Relaxed structures from a DFT study of gaseous GeEtCl3; name: trichloro(ethyl)germane

They can include metastable forms and fragments. An ion may have rearranged or come apart. Learned potentials proposed many of the starting structures.

The cation of GeEtCl3 (2 C, 3 Cl, 1 Ge and 5 H atoms, charge +1, doublet), relaxed in ωB97X-D3(BJ):
11
pbc="F F F"
Ge 1.39 0.713 0.447
C -1.414 -0.149 -0.361
C -0.123 -0.834 -0.166
H -1.41 0.567 -1.182
H -1.822 0.286 0.552
H -2.11 -0.961 -0.657
H 0.014 -1.451 0.725
H 0.435 -1.162 -1.045
Cl 0.577 1.45 2.207
Cl 3.082 -0.466 0.654
Cl 1.382 2.007 -1.174

The anion of GeEtCl3 (2 C, 3 Cl, 1 Ge and 5 H atoms, charge -1, doublet), relaxed in ωB97X-D3(BJ):
11
pbc="F F F"
Ge 1.463 -0.153 -0.421
C -1.112 0.748 0.584
C -0.456 -0.458 -0.081
H -2.178 0.576 0.775
H -0.632 0.97 1.542
H -1.025 1.634 -0.052
H -0.911 -0.68 -1.05
H -0.518 -1.348 0.551
Cl 1.152 1.272 -2.316
Cl 2.045 -2.088 -1.371
Cl 2.172 -0.474 1.839
